Relaxed structures from a DFT study of an O vacancy near the interface of amorphous HfO2 on amorphous InGa3Zn2O8

They can include metastable forms and reference structures, such as a clean host or a free molecule. Learned potentials proposed many of the starting structures, and made any amorphous part.

A periodic cell (Ga30Hf40In10O159Zn20, charge +2), relaxed in r2SCAN:
259
Lattice="11 0 0 0 11 0 0 0 25.96" pbc="T T T"
O 6.278 8.411 0.039
Ga 0.918 4.817 0.195
O 0.745 1.33 0.404
Ga 1.845 9.356 0.55
O 4.26 0.01 0.679
O 4.554 5.741 0.73
O 0.458 8.142 0.905
O 3.47 8.438 0.908
In 9.817 2.333 1.034
O 10.323 5.825 0.991
Zn 4.821 1.876 1.056
O 7.78 9.942 1.352
Zn 7.324 0.833 1.624
O 1.878 5.494 1.696
O 7.221 5.817 1.696
Zn 7.114 7.973 1.771
In 9.886 9.748 1.795
Zn 5.728 4.557 2.013
O 1.191 10.367 1.986
Ga 1.527 1.263 2.133
O 6.376 2.63 2.088
Ga 4.534 9.759 2.051
Ga 0.572 6.756 2.286
O 3.295 1.975 2.395
O 0.735 3.043 2.374
O 9.032 7.719 2.384
O 9.509 0.808 2.451
Ga 8.908 5.69 2.507
In 3.528 6.755 2.463
O 9.085 3.717 2.681
Zn 2.641 3.842 2.773
O 5.286 8.078 2.845
O 5.812 0.072 2.943
O 1.781 7.837 3.156
O 4.312 4.924 3.343
O 3.457 10.042 3.542
Zn 7.574 2.826 3.628
Ga 10.762 3.954 3.636
O 10.679 5.79 3.62
Ga 1.601 9.619 3.775
Zn 4.055 0.846 3.87
O 10.427 9.565 3.962
O 1.295 0.781 4.067
O 8.232 5.972 4.34
Ga 6.992 10.691 4.281
In 10.212 0.673 4.509
In 9.175 7.873 4.52
O 7.259 8.917 4.61
Ga 5.587 8.027 4.667
O 8.18 1.099 4.815
O 2.385 3.759 4.772
O 6.514 3.549 5.045
O 3.289 6.735 4.954
O 10.565 2.899 5.111
Ga 3.724 4.995 5.191
Ga 7.134 5.184 5.545
O 5.824 6.484 5.619
In 1.813 1.984 5.702
O 1.693 9.338 5.66
O 6.153 0.245 5.795
O 3.778 1.113 5.937
Ga 2.731 7.949 6.14
Zn 5.103 2.695 6.182
O 4.559 8.785 6.201
O 9.755 7.913 6.499
O 10.77 0.322 6.564
Ga 7.597 1.152 6.696
Zn 0.061 9.348 6.702
Ga 4.76 10.585 6.728
O 4.291 4.358 6.846
Ga 10.406 3.463 6.872
O 7.823 5.227 7.286
Zn 5.596 7.289 7.338
O 1.024 2.76 7.424
O 10.421 5.195 7.396
O 9.083 2.327 7.539
O 6.379 2.269 7.554
Ga 9.034 6.655 7.638
O 2.004 7.426 7.749
O 8.286 10.777 7.785
Ga 9.951 0.551 8.239
O 7.319 7.712 8.187
Zn 0.828 5.942 8.369
O 5.599 10.49 8.356
In 7.696 3.577 8.683
Ga 4.354 4.52 8.744
O 0.185 9.826 8.715
O 4.548 6.511 8.77
Ga 7.272 9.51 8.777
Zn 5.495 1.406 9.133
Zn 1.788 2.549 9.076
O 3.781 2.777 9.136
O 10.111 6.984 9.282
Ga 2.918 7.268 9.418
O 3.537 9.084 9.428
Ga 1.876 9.833 9.563
O 6.04 4.57 9.651
O 2.235 5.513 9.69
O 1.982 0.585 10.004
O 9.887 1.058 10.048
O 7.151 2.003 10.07
In 6.298 6.65 10.121
Ga 10.419 8.747 10.074
O 8.719 9.49 10.143
O 6.283 8.887 10.39
O 8.805 4.174 10.451
O 1.384 8.176 10.519
Ga 9.474 5.882 10.725
Ga 4.728 9.853 10.721
O 4.854 0.655 10.789
O 1.154 3.024 10.808
Ga 8.268 0.88 11.008
O 8.082 6.939 11.137
Zn 0.459 0.634 11.192
In 3.362 1.975 11.224
Zn 7.131 3.425 11.534
Ga 1.808 4.76 11.462
O 3.544 4.027 11.639
O 10.924 5.291 11.655
Ga 7.765 8.873 11.691
O 5.014 6.703 11.761
O 10.942 9.664 11.821
In 10.185 3.155 12.034
O 7.54 10.713 12.24
O 4.284 9.29 12.378
O 8.319 2.09 12.478
Ga 4.719 5.091 12.484
Ga 1.061 8.125 12.497
O 2.017 6.418 12.761
O 2.808 0.979 12.948
O 10.966 1.354 12.9
O 6.197 4.14 12.971
Zn 5.56 8.032 13.176
O 1.303 3.824 13.306
O 10.475 7.435 13.307
O 7.454 8.236 13.359
Zn 10.309 10.456 13.478
Zn 3.395 10.242 13.699
O 9.683 4.216 13.8
Hf 0.183 5.58 13.852
Hf 7.363 0.849 14.102
Hf 1.604 2.058 14.104
O 2.002 8.665 14.075
O 4.239 5.316 14.307
Zn 8.841 7.506 14.505
O 5.704 2.066 14.718
Hf 3.103 6.98 14.691
O 8.848 10.694 14.742
O 4.837 8.002 14.962
Hf 5.629 4.054 15.052
O 0.426 10.731 15.063
O 8.473 2.171 15.322
O 1.602 5.716 15.329
O 6.054 10.644 15.256
O 3.073 2.56 15.491
O 7.244 5.086 15.581
O 10.015 5.992 15.582
O 3.207 10.655 15.559
O 0.479 2.131 15.778
Hf 9.055 4.138 15.793
Hf 9.921 0.863 16.096
Hf 4.58 1.011 16.127
O 7.917 7.915 16.144
Hf 1.488 9.478 16.196
Hf 6.128 8.891 16.417
O 2.651 7.697 16.596
O 10.945 8.108 16.722
O 5.353 3.971 17.037
O 10.92 4.121 17.008
Hf 0.646 6.21 17.07
Hf 1.822 3 17.171
O 5.444 7.214 17.532
O 10.098 10.398 17.5
O 5.941 1.231 17.611
O 8.401 4.294 17.711
Hf 9.1 8.51 17.745
Hf 6.811 5.657 17.799
O 9.51 1.85 17.873
O 3.473 1.867 17.889
O 4.9 9.747 17.901
O 7.456 9.72 17.888
O 2.099 10.095 17.938
O 2.151 4.846 17.998
Hf 3.655 8.102 18.428
O 1.025 1.808 18.602
O 8.212 6.863 18.678
Hf 5.269 2.858 18.801
Hf 10.034 3.663 18.88
O 10.731 5.765 18.893
O 1.637 7.52 18.989
Hf 10.065 0.441 19.248
Hf 6.399 10.954 19.213
Hf 2.661 0.503 19.333
O 6.046 4.794 19.413
O 10.121 8.439 19.543
O 3.826 6.477 19.674
O 6.908 2.109 19.8
Hf 1.776 5.633 19.919
O 4.624 0.941 19.994
O 3.252 9.433 20.098
O 8.358 10.809 20.115
O 0.752 10.809 20.211
O 0.711 3.916 20.326
O 8.84 4.541 20.258
O 4.172 3.445 20.426
Hf 9.461 6.505 20.437
O 9.824 2.106 20.461
Hf 0.953 8.779 20.511
O 6.138 9.736 20.914
O 2.366 1.603 21.152
Hf 4.751 5.327 21.16
Hf 7.644 3.238 21.285
O 0.407 6.788 21.27
O 8.051 7.674 21.32
Hf 0.554 2.291 21.505
O 2.665 5.578 21.742
Hf 8.094 9.621 21.791
Hf 4.375 9.038 21.854
O 10.266 9.435 21.933
Hf 4.226 2.005 21.982
O 6.654 4.89 21.971
O 5.299 7.171 22.021
O 2.288 8.429 22.146
O 6.246 2.131 22.523
O 9.15 5.704 22.502
O 4.26 10.957 22.524
O 8.728 2.783 22.946
O 4.265 3.962 22.898
Hf 7.245 6.66 22.939
O 0.509 3.458 23.127
Hf 1.652 6.752 23.065
O 0.43 0.922 23.234
O 7.171 8.704 23.481
O 8.669 10.741 23.478
Hf 10.668 10.133 23.721
Hf 9.697 4.341 23.853
O 3.204 1.709 24.011
O 0.363 8.191 23.988
O 4.285 8.917 24.015
Hf 7.12 2.197 24.402
O 3.117 6.339 24.413
O 0.339 5.769 24.538
O 5.818 5.952 24.463
Hf 1.319 2.151 24.64
Hf 3.955 10.855 24.551
O 6.109 0.304 24.743
Hf 4.167 4.461 24.776
O 8.476 6.654 24.765
O 1.952 10.291 24.952
O 8.063 3.93 25.051
Hf 7.525 9.913 25.126
Hf 4.649 7.441 25.333
O 5.443 2.99 25.437
Hf 10.222 7.335 25.394
O 10.708 3.475 25.538
O 2.369 3.792 25.492
O 9.618 9.407 25.489
Zn 7.235 5.487 25.783
O 8.281 1.277 25.873

A periodic cell (Ga30Hf40In10O159Zn20), relaxed in r2SCAN:
259
Lattice="11 0 0 0 11 0 0 0 25.96" pbc="T T T"
O 6.248 8.396 0.027
Ga 0.84 4.84 0.182
O 0.597 1.321 0.382
Ga 1.788 9.367 0.564
O 4.271 0.007 0.669
O 4.501 5.747 0.752
O 0.44 8.121 0.849
O 3.425 8.464 0.906
Zn 4.78 1.893 1.03
O 10.249 5.848 0.956
In 9.724 2.428 1.095
O 7.699 9.97 1.31
Zn 7.282 0.841 1.727
O 1.812 5.541 1.653
O 7.164 5.829 1.716
Zn 7.044 7.996 1.801
In 9.786 9.813 1.81
O 1.046 10.378 1.959
Ga 1.396 1.289 2.114
O 6.286 2.643 2.133
Zn 5.676 4.574 2.082
Ga 4.475 9.78 2.086
O 3.155 2.029 2.219
O 0.612 3.083 2.307
Ga 0.502 6.803 2.257
O 8.969 7.781 2.365
O 9.312 0.883 2.51
Ga 8.863 5.707 2.545
In 3.459 6.784 2.469
Zn 2.572 3.873 2.627
O 9.04 3.772 2.714
O 5.212 8.088 2.875
O 5.74 0.069 2.986
O 1.711 7.882 3.123
O 4.182 4.877 3.36
O 3.323 10.155 3.481
O 10.598 5.864 3.58
Zn 7.554 2.859 3.65
Ga 10.899 4.056 3.722
Zn 4.006 0.965 3.762
Ga 1.496 9.665 3.766
O 10.32 9.635 3.948
O 1.122 0.852 4.023
O 8.172 6.078 4.325
In 9.061 7.981 4.53
Ga 6.658 10.652 4.505
In 10.03 0.718 4.571
O 1.863 4.137 4.585
Ga 5.441 7.913 4.737
O 7.091 8.898 4.683
O 3.39 6.868 4.854
O 7.936 0.98 4.97
O 10.392 2.916 5.083
O 6.571 3.604 5.079
Ga 3.458 5.052 5.148
O 3.727 1.889 5.365
In 1.729 2.195 5.538
Ga 7.186 5.224 5.574
O 1.6 9.294 5.604
O 5.833 6.436 5.728
O 5.761 0.152 6.036
Ga 2.735 8.001 6.135
Zn 5.072 2.939 6.198
O 4.539 8.689 6.323
O 9.706 7.991 6.489
O 10.683 0.33 6.569
Ga 7.307 1.014 6.796
Ga 10.34 3.521 6.85
O 4 4.502 6.832
Zn 0.042 9.382 6.758
O 10.542 5.279 7.177
Ga 4.492 10.405 7.214
O 0.979 2.796 7.347
O 7.951 5.193 7.272
Zn 5.623 7.295 7.426
O 6.287 2.322 7.583
O 9.066 2.406 7.598
Ga 9.109 6.662 7.621
O 2.078 7.392 7.729
O 8.254 10.804 7.847
Ga 9.867 0.73 8.179
O 7.391 7.65 8.222
Zn 0.927 5.889 8.281
O 5.738 10.367 8.628
In 7.652 3.614 8.692
O 0.57 9.775 8.652
Ga 2.426 10.36 8.68
Ga 4.18 4.663 8.798
O 4.552 6.651 8.896
Ga 7.433 9.418 8.873
Zn 1.814 2.594 8.983
O 3.799 2.844 9.12
Zn 5.481 1.481 9.198
O 10.212 6.88 9.199
Ga 2.857 7.388 9.484
O 5.996 4.618 9.598
O 2.387 5.426 9.585
O 2.044 0.746 9.845
O 3.432 9.147 9.754
O 9.952 1.001 10.018
Ga 10.798 8.699 9.977
O 7.203 2.02 10.082
O 9 9.303 10.102
In 6.331 6.639 10.193
O 8.883 4.146 10.437
O 6.467 8.822 10.502
O 1.313 7.718 10.616
O 1.186 3.088 10.747
Ga 9.586 5.858 10.672
Ga 4.894 9.877 10.71
O 4.888 0.708 10.838
Zn 0.586 0.401 11.041
Ga 8.351 0.906 11
In 3.323 1.974 11.192
O 8.168 6.832 11.178
Ga 1.871 4.769 11.395
Zn 7.25 3.44 11.553
O 3.578 4.008 11.67
O 0.003 5.272 11.677
Ga 8.018 8.771 11.676
O 0.155 9.596 11.837
O 5.1 6.683 11.888
In 10.3 3.113 11.989
O 7.772 10.647 12.204
O 8.372 2.076 12.497
Ga 4.756 5.05 12.522
Ga 1.158 8.015 12.487
O 4.653 9.409 12.459
O 0.017 1.253 12.74
O 2.141 6.29 12.83
O 2.812 0.901 12.908
O 6.27 4.121 12.97
Zn 5.759 8.035 13.217
O 1.311 3.685 13.321
O 10.62 7.371 13.395
O 7.661 8.222 13.38
Zn 10.393 10.424 13.414
Zn 3.482 10.203 13.629
O 9.736 4.162 13.807
Hf 0.281 5.484 13.861
Hf 7.43 0.771 14.068
Hf 1.553 1.892 14.08
O 2.136 8.598 14.054
O 4.324 5.209 14.376
Zn 8.961 7.421 14.541
O 5.732 2 14.687
Hf 3.203 6.894 14.704
O 8.959 10.663 14.711
Hf 5.781 3.994 15.027
O 4.948 7.904 14.983
O 0.569 10.813 15.035
O 8.458 2.11 15.332
O 6.153 10.594 15.277
O 1.685 5.638 15.371
O 3.014 2.385 15.489
O 3.334 10.539 15.534
O 7.366 5.039 15.588
O 10.098 5.928 15.609
O 0.359 2.222 15.723
Hf 9.169 4.051 15.801
Hf 9.949 0.835 16.093
Hf 4.614 0.97 16.098
Hf 1.585 9.45 16.132
O 7.963 7.857 16.159
Hf 6.18 8.84 16.424
O 2.71 7.652 16.599
O 0.006 8.099 16.691
O 5.428 3.93 17.018
Hf 1.828 2.98 17.129
O 10.972 4.112 17.072
Hf 0.7 6.197 17.072
O 10.134 10.369 17.486
O 5.953 1.194 17.606
O 5.489 7.167 17.562
O 8.457 4.258 17.722
Hf 9.148 8.479 17.732
Hf 6.864 5.608 17.79
O 9.52 1.82 17.875
O 3.503 1.872 17.883
O 4.956 9.694 17.933
O 7.509 9.685 17.898
O 2.164 10.076 17.884
O 2.197 4.808 18.017
Hf 3.693 8.067 18.427
O 1.05 1.764 18.534
O 8.249 6.832 18.685
Hf 5.278 2.832 18.788
Hf 10.058 3.635 18.901
O 10.762 5.759 18.911
O 1.661 7.504 18.987
Hf 10.066 0.401 19.24
Hf 6.404 10.921 19.202
Hf 2.675 0.49 19.299
O 6.091 4.752 19.418
O 10.139 8.433 19.543
O 3.839 6.441 19.67
O 6.914 2.086 19.793
Hf 1.782 5.608 19.914
O 4.625 0.921 19.985
O 3.255 9.408 20.094
O 8.354 10.797 20.114
O 0.774 10.778 20.168
O 0.736 3.886 20.327
O 8.87 4.518 20.288
O 9.867 2.064 20.45
O 4.19 3.435 20.428
Hf 9.461 6.5 20.444
Hf 0.974 8.763 20.504
O 6.128 9.737 20.922
O 2.362 1.588 21.124
Hf 4.737 5.317 21.171
Hf 7.593 3.256 21.272
O 0.402 6.785 21.274
O 8.049 7.683 21.323
Hf 0.559 2.271 21.52
O 2.656 5.586 21.746
Hf 8.084 9.63 21.799
Hf 4.365 9.044 21.863
O 10.252 9.468 21.929
Hf 4.205 1.999 21.987
O 6.63 4.903 21.983
O 5.279 7.175 22.017
O 2.276 8.434 22.154
O 6.216 2.14 22.51
O 9.125 5.731 22.508
O 4.232 10.96 22.529
O 8.693 2.791 22.92
O 4.229 3.96 22.904
Hf 7.217 6.681 22.949
O 0.481 3.456 23.127
Hf 1.62 6.759 23.069
O 0.418 0.923 23.229
O 7.133 8.723 23.47
O 8.645 10.756 23.486
Hf 10.64 10.146 23.732
Hf 9.661 4.341 23.836
O 3.156 1.711 24.02
O 0.324 8.204 23.973
O 4.252 8.921 24.022
Hf 7.088 2.212 24.408
O 3.078 6.344 24.417
O 0.287 5.782 24.511
O 5.766 5.957 24.471
Hf 3.917 10.862 24.563
O 6.072 0.319 24.708
Hf 1.26 2.159 24.665
Hf 4.123 4.47 24.782
O 8.408 6.686 24.764
O 8.011 3.968 25.015
O 1.915 10.309 24.968
Hf 7.475 9.933 25.133
O 5.41 3.005 25.424
Hf 4.606 7.45 25.357
Hf 10.167 7.353 25.382
O 10.645 3.49 25.525
O 2.311 3.808 25.489
O 9.577 9.423 25.492
Zn 7.192 5.508 25.804
O 8.207 1.334 25.905

A periodic cell (Ga30Hf40In10O159Zn20), relaxed in r2SCAN:
259
Lattice="11 0 0 0 11 0 0 0 25.96" pbc="T T T"
O 6.225 8.421 0.029
Ga 0.818 4.861 0.182
O 0.56 1.326 0.381
O 4.22 0.017 0.648
Ga 1.764 9.386 0.56
O 4.472 5.763 0.745
O 0.449 8.115 0.834
O 10.227 5.875 0.949
O 3.399 8.478 0.907
Zn 4.732 1.903 1.01
In 9.711 2.441 1.107
O 7.699 9.983 1.302
Zn 7.26 0.863 1.717
O 1.789 5.552 1.656
O 7.146 5.866 1.713
Zn 7.025 8.019 1.801
In 9.761 9.853 1.841
Zn 5.633 4.611 2.031
O 0.996 10.386 1.954
Ga 1.366 1.295 2.119
O 6.239 2.679 2.088
Ga 4.43 9.794 2.073
O 3.117 2.03 2.19
O 0.575 3.083 2.31
Ga 0.495 6.831 2.26
O 8.957 7.818 2.376
Ga 8.862 5.758 2.534
In 3.429 6.784 2.487
O 9.23 0.932 2.568
Zn 2.552 3.865 2.614
O 9.031 3.827 2.671
O 5.728 0.077 2.909
O 5.17 8.094 2.875
O 1.697 7.913 3.136
O 4.164 4.861 3.338
Zn 7.503 3.026 3.536
O 3.288 10.206 3.467
O 10.586 5.892 3.573
Ga 10.907 4.087 3.734
Zn 4.021 0.987 3.777
Ga 1.462 9.7 3.78
O 1.067 0.849 4.027
O 10.297 9.671 3.978
O 8.171 6.108 4.323
Ga 6.616 10.633 4.438
In 9.954 0.75 4.643
O 1.803 4.155 4.553
In 9.036 8.017 4.551
Ga 5.418 7.876 4.727
O 7.039 8.882 4.689
O 3.362 6.795 4.847
O 10.352 2.951 5.094
O 6.622 3.608 5.064
Ga 3.45 4.963 5.136
O 7.908 0.734 5.183
O 3.697 2.157 5.199
In 1.689 2.191 5.521
Ga 7.217 5.23 5.582
O 1.593 9.287 5.614
O 5.844 6.42 5.732
O 5.467 0.19 5.799
Ga 2.687 7.937 6.101
Zn 5.152 2.893 6.171
O 4.493 8.628 6.304
O 9.671 8.067 6.517
O 10.803 0.439 6.618
Ga 10.4 3.622 6.843
O 4.067 4.48 6.821
Zn 0.034 9.447 6.772
Ga 7.03 0.598 6.934
O 10.598 5.397 7.077
Ga 4.393 10.356 7.111
O 1.102 3.002 7.306
O 8.008 5.174 7.263
Zn 5.626 7.298 7.413
O 6.346 2.215 7.543
Ga 9.151 6.665 7.606
O 2.093 7.375 7.732
O 9.267 2.551 7.776
O 8.403 10.748 7.895
Ga 9.889 0.83 8.193
O 7.407 7.606 8.238
O 5.959 10.428 8.208
Zn 0.954 5.87 8.28
In 7.669 3.569 8.663
O 0.61 9.73 8.665
Ga 2.438 10.34 8.684
Ga 4.196 4.647 8.754
O 4.568 6.636 8.887
Ga 7.528 9.371 8.865
Zn 1.801 2.585 8.962
O 3.806 2.829 9.121
Zn 5.453 1.545 9.172
O 10.229 6.852 9.217
O 6.011 4.594 9.538
Ga 2.882 7.369 9.471
O 2.403 5.407 9.58
O 3.511 9.129 9.709
O 2.027 0.74 9.82
Ga 10.83 8.667 9.985
O 9.943 0.988 10.065
O 7.173 2.013 10.098
O 9.033 9.252 10.145
In 6.347 6.616 10.151
O 6.454 8.878 10.43
O 8.87 4.137 10.474
O 1.368 7.722 10.623
O 4.834 0.618 10.7
O 1.199 3.067 10.74
Ga 9.576 5.847 10.688
Ga 4.862 9.811 10.819
Zn 0.581 0.383 11.037
Ga 8.326 0.895 11.008
In 3.321 1.952 11.167
O 8.146 6.825 11.177
Ga 1.882 4.75 11.387
Zn 7.27 3.447 11.563
O 3.59 3.988 11.664
O 0.015 5.26 11.67
Ga 8.001 8.765 11.678
O 0.19 9.584 11.848
O 5.129 6.679 11.863
In 10.303 3.089 11.974
O 7.724 10.635 12.202
O 8.37 2.054 12.51
Ga 4.759 5.049 12.507
Ga 1.176 8.001 12.495
O 4.665 9.372 12.543
O 0.047 1.247 12.748
O 2.156 6.283 12.835
O 2.858 0.895 12.903
O 6.266 4.115 12.967
O 1.335 3.68 13.31
Zn 5.782 7.965 13.257
O 10.629 7.355 13.384
O 7.671 8.211 13.383
Zn 10.425 10.415 13.421
Zn 3.469 10.191 13.676
O 9.751 4.14 13.801
Hf 0.289 5.467 13.852
Hf 7.44 0.763 14.075
Hf 1.584 1.894 14.073
O 2.14 8.59 14.07
O 4.326 5.212 14.36
Zn 8.978 7.419 14.549
O 5.747 1.994 14.69
Hf 3.199 6.884 14.719
O 8.977 10.658 14.704
Hf 5.77 3.987 15.024
O 4.95 7.883 15.004
O 0.584 10.8 15.037
O 8.474 2.102 15.334
O 6.155 10.586 15.284
O 1.684 5.622 15.372
O 3.043 2.398 15.482
O 7.358 5.033 15.577
O 10.095 5.922 15.596
O 3.328 10.541 15.565
O 0.394 2.209 15.717
Hf 9.159 4.051 15.794
Hf 9.969 0.834 16.089
Hf 4.623 0.969 16.106
O 7.962 7.856 16.16
Hf 1.574 9.439 16.154
Hf 6.181 8.84 16.439
O 2.703 7.645 16.61
O 10.998 8.087 16.691
O 5.423 3.935 17.018
Hf 1.836 2.981 17.125
O 10.965 4.103 17.062
Hf 0.691 6.184 17.07
O 10.147 10.365 17.481
O 5.959 1.2 17.609
O 5.487 7.17 17.576
O 8.452 4.258 17.716
Hf 9.145 8.478 17.736
Hf 6.857 5.606 17.793
O 9.526 1.816 17.87
O 3.506 1.869 17.878
O 4.957 9.699 17.941
O 7.511 9.688 17.902
O 2.161 10.063 17.901
O 2.187 4.81 18.015
Hf 3.686 8.072 18.437
O 1.057 1.765 18.526
O 8.243 6.833 18.685
Hf 5.275 2.835 18.792
Hf 10.053 3.635 18.898
O 10.752 5.76 18.905
O 1.654 7.51 18.996
Hf 10.061 0.398 19.24
Hf 6.4 10.926 19.208
Hf 2.671 0.495 19.301
O 6.09 4.751 19.42
O 10.13 8.439 19.544
O 3.83 6.438 19.666
O 6.91 2.092 19.798
Hf 1.772 5.613 19.916
O 4.622 0.93 19.985
O 3.255 9.412 20.099
O 8.349 10.804 20.115
O 0.77 10.783 20.167
O 0.728 3.89 20.323
O 8.866 4.518 20.285
O 9.869 2.064 20.442
O 4.18 3.442 20.425
Hf 9.449 6.503 20.446
Hf 0.964 8.77 20.509
O 6.123 9.747 20.924
O 2.353 1.594 21.12
Hf 4.723 5.325 21.174
Hf 7.579 3.271 21.275
O 0.389 6.789 21.273
O 8.043 7.692 21.324
Hf 0.55 2.278 21.523
O 2.643 5.597 21.746
Hf 8.08 9.639 21.803
Hf 4.359 9.054 21.867
O 10.245 9.482 21.93
Hf 4.192 2.011 21.989
O 6.616 4.915 21.985
O 5.266 7.184 22.013
O 2.264 8.443 22.153
O 6.202 2.153 22.511
O 9.109 5.737 22.505
O 4.225 10.974 22.525
O 8.682 2.801 22.918
O 4.214 3.973 22.899
Hf 7.203 6.694 22.95
O 0.466 3.469 23.126
Hf 1.603 6.769 23.07
O 0.403 0.94 23.228
O 7.115 8.737 23.467
O 8.635 10.767 23.488
Hf 10.635 10.159 23.738
Hf 9.646 4.352 23.837
O 3.132 1.724 24.012
O 0.311 8.215 23.965
O 4.23 8.932 24.021
Hf 7.069 2.226 24.411
O 3.063 6.36 24.414
O 0.27 5.796 24.507
O 5.75 5.976 24.473
Hf 3.89 10.874 24.556
O 6.057 0.331 24.715
Hf 1.237 2.176 24.67
Hf 4.102 4.488 24.776
O 8.392 6.709 24.758
O 7.987 3.987 25.006
O 1.881 10.322 24.956
Hf 7.465 9.947 25.131
O 5.384 3.017 25.409
Hf 10.153 7.375 25.38
Hf 4.586 7.467 25.362
O 10.627 3.507 25.527
O 2.291 3.825 25.486
O 9.573 9.44 25.493
Zn 7.186 5.531 25.803
O 8.195 1.355 25.91
